Relaxed structures: P42/mnm NiF2(101) on R-3m MgB9N(0001)

2 cells of NiF2(101) on 2 of MgB9N(0001), with [10-1] along [1-210]; the film is strained by +2.7% and −1.1% in the plane and −0.5% along its normal. The learned potential PET-MAD placed the film on the substrate, for up to three pairs of terminations. DFT then relaxed up to 6 Å on each side of the interface, with the rest of the substrate held and the rest of the film rigid, and the same atoms of each slab alone.

The interface (108 B, 64 F, 12 Mg, 12 N and 32 Ni atoms), relaxed in r2SCAN+rVV10:
228
Lattice="5.4759 0 0 0 9.4845 0 0 0 53.76" pbc="T T F"
Mg 5.45 0.011 7.19
Mg 2.712 4.754 7.19
B 2.739 0.655 7.299
B 1.937 2.05 7.298
B 3.545 2.05 7.286
B 0.001 5.397 7.299
B 0.807 6.793 7.286
B 4.675 6.793 7.298
B 0.871 2.66 8.439
B 4.604 2.657 8.438
B 0 4.17 8.438
B 1.866 7.399 8.438
B 3.608 7.402 8.439
B 2.738 8.912 8.438
N 0.001 0 9.255
N 2.739 4.742 9.255
B 0.001 1.488 9.526
B 1.45 3.998 9.526
B 4.028 3.998 9.524
B 2.739 6.231 9.526
B 1.29 8.74 9.524
B 4.188 8.74 9.526
B 2.738 0.099 10.138
B 1.456 2.321 10.138
B 4.023 2.322 10.138
B 0 4.841 10.138
B 1.285 7.064 10.138
B 4.194 7.063 10.138
N 2.739 1.581 10.486
N 0.001 6.323 10.486
B 0.001 2.143 11.188
B 0.884 3.672 11.188
B 4.594 3.671 11.188
B 2.739 6.886 11.188
B 1.856 8.414 11.188
B 3.622 8.414 11.188
B 0 1.006 12.437
B 1.867 4.239 12.437
B 3.609 4.239 12.437
B 2.738 5.748 12.437
B 0.871 8.981 12.437
B 4.604 8.981 12.437
Mg 2.738 1.581 12.578
Mg 0 6.323 12.578
Mg 0 3.162 13.74
Mg 2.738 7.904 13.74
B 0.871 0.503 13.881
B 4.604 0.503 13.881
B 2.738 3.736 13.881
B 1.867 5.245 13.881
B 3.609 5.245 13.881
B 0 8.478 13.881
B 1.853 1.07 15.136
B 3.623 1.07 15.136
B 2.738 2.603 15.136
B 0.885 5.812 15.136
B 4.591 5.812 15.136
B 0 7.345 15.136
N 0 3.162 15.825
N 2.738 7.904 15.825
B 1.283 2.421 16.165
B 4.193 2.421 16.165
B 0 4.643 16.165
B 1.455 7.163 16.165
B 4.021 7.163 16.165
B 2.738 9.385 16.165
B 1.283 0.741 16.808
B 4.193 0.741 16.808
B 2.738 3.26 16.808
B 1.455 5.483 16.808
B 4.021 5.483 16.808
B 0 8.003 16.808
N 0 0 17.148
N 2.738 4.742 17.148
B 2.738 0.559 17.837
B 1.853 2.092 17.837
B 3.623 2.092 17.837
B 0 5.301 17.837
B 0.885 6.834 17.837
B 4.591 6.834 17.837
B 0.871 2.658 19.091
B 4.604 2.658 19.091
B 0 4.168 19.091
B 1.867 7.401 19.091
B 3.609 7.401 19.091
B 2.738 8.91 19.091
Mg 0 0 19.233
Mg 2.738 4.742 19.233
Mg 2.738 1.581 20.394
Mg 0 6.323 20.394
B 0 2.155 20.536
B 0.871 3.665 20.536
B 4.604 3.665 20.536
B 2.738 6.898 20.536
B 1.867 8.407 20.536
B 3.609 8.407 20.536
B 0.008 1.024 21.792
B 1.862 4.232 21.804
B 3.631 4.228 21.813
B 2.748 5.761 21.801
B 0.886 8.977 21.78
B 4.599 8.982 21.776
N 2.745 1.584 22.495
N 0.008 6.323 22.485
B 1.465 0.835 22.832
B 4.027 0.848 22.831
B 1.297 5.589 22.824
B 4.202 5.58 22.846
B 0.006 7.809 22.797
B 2.749 3.065 22.858
B 1.462 8.637 23.44
B 4.022 8.657 23.422
B 0.014 1.676 23.453
B 1.295 3.901 23.484
B 4.205 3.897 23.501
B 2.75 6.431 23.483
N 2.745 7.912 23.744
N 0.017 3.155 23.774
B 0.926 0.489 24.531
B 4.597 0.53 24.545
B 1.863 5.27 24.531
B 3.664 5.26 24.543
B 5.474 8.468 24.474
B 2.748 3.71 24.57
B 0.601 5.603 25.544
B 5.22 7.231 25.507
Mg 3.005 8.43 25.727
B 1.928 1.065 25.8
B 3.588 1.181 25.812
Mg 0.093 2.579 25.773
B 2.626 2.603 25.86
B 4.604 5.872 25.976
F 2.624 3.309 27.296
F 2.419 7.715 27.368
F 5.217 8.45 27.386
F 5.343 3.461 27.458
Ni 4.058 2.065 28.026
Ni 4.158 6.87 27.985
Ni 1.372 9.363 27.978
Ni 1.321 4.609 28.073
F 2.952 0.697 28.842
F 0.227 1.243 28.803
F 2.986 5.458 28.759
F 0.249 6.013 28.852
F 1.449 3.637 29.818
F 4.12 7.77 29.84
F 4.155 3.052 29.856
F 1.386 8.409 29.854
Ni 0.307 2.167 30.588
Ni 3.063 4.546 30.584
Ni 0.299 6.949 30.614
Ni 3.028 9.254 30.603
F 4.661 0.696 31.338
F 1.925 1.26 31.348
F 4.676 5.453 31.344
F 1.938 6.019 31.331
F 0.392 3.086 32.366
F 3.124 3.641 32.372
F 0.387 7.825 32.398
F 3.128 8.373 32.389
Ni 2.006 2.173 33.124
Ni 4.745 4.545 33.126
Ni 2.006 6.916 33.124
Ni 4.745 9.287 33.126
F 0.867 0.725 33.888
F 3.604 1.252 33.887
F 0.867 5.467 33.888
F 3.604 5.994 33.887
F 2.08 3.095 34.9
F 4.816 3.622 34.901
F 2.08 7.838 34.9
F 4.816 8.364 34.901
Ni 3.675 2.173 35.662
Ni 0.938 4.545 35.663
Ni 3.675 6.916 35.662
Ni 0.938 9.287 35.663
F 2.536 0.725 36.425
F 5.273 1.252 36.424
F 2.536 5.467 36.425
F 5.273 5.994 36.424
F 3.748 3.095 37.437
F 1.009 3.622 37.438
F 3.748 7.838 37.437
F 1.009 8.364 37.438
Ni 5.344 2.173 38.199
Ni 2.607 4.545 38.2
Ni 5.344 6.916 38.199
Ni 2.607 9.287 38.2
F 4.204 0.725 38.963
F 1.466 1.252 38.961
F 4.204 5.467 38.963
F 1.466 5.994 38.961
F 5.417 3.095 39.974
F 2.678 3.622 39.975
F 5.417 7.838 39.974
F 2.678 8.364 39.975
Ni 1.537 2.173 40.736
Ni 4.276 4.545 40.737
Ni 1.537 6.916 40.736
Ni 4.276 9.287 40.737
F 0.397 0.725 41.5
F 3.134 1.252 41.498
F 0.397 5.467 41.5
F 3.134 5.994 41.498
F 1.602 3.085 42.508
F 4.341 3.63 42.508
F 1.602 7.828 42.508
F 4.341 8.372 42.508
Ni 3.21 2.195 43.258
Ni 0.472 4.521 43.257
Ni 3.21 6.937 43.258
Ni 0.472 9.263 43.257
F 2.08 0.718 43.939
F 4.818 1.254 43.938
F 2.08 5.46 43.939
F 4.818 5.996 43.938
F 3.316 3.098 45.087
F 0.578 3.62 45.087
F 3.316 7.841 45.087
F 0.578 8.363 45.087
Ni 4.96 2.038 45.716
Ni 2.22 4.676 45.719
Ni 4.96 6.78 45.716
Ni 2.22 9.419 45.719
F 3.741 0.765 46.477
F 1.006 1.213 46.48
F 3.741 5.507 46.477
F 1.006 5.955 46.48

The strained slab of P42/mnm NiF2(101) alone (64 F and 32 Ni atoms), relaxed in r2SCAN+rVV10:
96
Lattice="5.4759 0 0 0 9.4845 0 0 0 33.6" pbc="T T F"
F 2.524 3.122 7.251
F 5.261 3.63 7.256
F 2.523 7.861 7.254
F 5.26 8.372 7.253
Ni 4.078 2.294 7.988
Ni 1.343 4.456 7.988
Ni 4.08 7.034 7.988
Ni 1.342 9.196 7.988
F 2.974 0.734 8.64
F 0.235 1.271 8.634
F 2.975 5.476 8.642
F 0.236 6.013 8.637
F 4.179 3.081 9.787
F 1.448 3.666 9.786
F 4.183 7.823 9.786
F 1.447 8.403 9.785
Ni 0.342 2.167 10.454
Ni 3.081 4.58 10.459
Ni 0.343 6.906 10.456
Ni 3.081 9.321 10.457
F 4.707 0.714 11.2
F 1.969 1.29 11.198
F 4.71 5.45 11.199
F 1.968 6.03 11.201
F 0.399 3.077 12.242
F 3.138 3.669 12.245
F 0.398 7.818 12.244
F 3.137 8.412 12.245
Ni 2.029 2.187 12.983
Ni 4.768 4.558 12.984
Ni 2.029 6.929 12.983
Ni 4.768 9.301 12.984
F 0.89 0.739 13.747
F 3.627 1.266 13.745
F 0.89 5.481 13.747
F 3.627 6.008 13.745
F 2.103 3.109 14.758
F 4.839 3.636 14.759
F 2.103 7.851 14.758
F 4.839 8.378 14.759
Ni 3.698 2.187 15.52
Ni 0.961 4.558 15.521
Ni 3.698 6.929 15.52
Ni 0.961 9.301 15.521
F 2.558 0.739 16.284
F 5.296 1.266 16.282
F 2.558 5.481 16.284
F 5.296 6.008 16.282
F 3.771 3.109 17.295
F 1.032 3.636 17.297
F 3.771 7.851 17.295
F 1.032 8.378 17.297
Ni 5.367 2.187 18.057
Ni 2.63 4.558 18.059
Ni 5.367 6.929 18.057
Ni 2.63 9.301 18.059
F 4.227 0.739 18.821
F 1.489 1.266 18.82
F 4.227 5.481 18.821
F 1.489 6.008 18.82
F 5.44 3.109 19.833
F 2.701 3.636 19.834
F 5.44 7.851 19.833
F 2.701 8.378 19.834
Ni 1.56 2.187 20.595
Ni 4.298 4.558 20.596
Ni 1.56 6.929 20.595
Ni 4.298 9.301 20.596
F 0.42 0.739 21.358
F 3.157 1.266 21.357
F 0.42 5.481 21.358
F 3.157 6.008 21.357
F 1.625 3.099 22.367
F 4.364 3.643 22.366
F 1.625 7.842 22.367
F 4.364 8.386 22.366
Ni 3.233 2.208 23.116
Ni 0.495 4.535 23.115
Ni 3.232 6.951 23.116
Ni 0.495 9.277 23.115
F 2.103 0.732 23.797
F 4.841 1.268 23.796
F 2.103 5.474 23.797
F 4.841 6.01 23.796
F 3.339 3.112 24.945
F 0.601 3.634 24.945
F 3.339 7.854 24.945
F 0.601 8.377 24.945
Ni 4.983 2.052 25.574
Ni 2.243 4.69 25.577
Ni 4.983 6.794 25.574
Ni 2.243 9.433 25.577
F 3.764 0.779 26.335
F 1.029 1.226 26.338
F 3.764 5.521 26.335
F 1.029 5.969 26.338
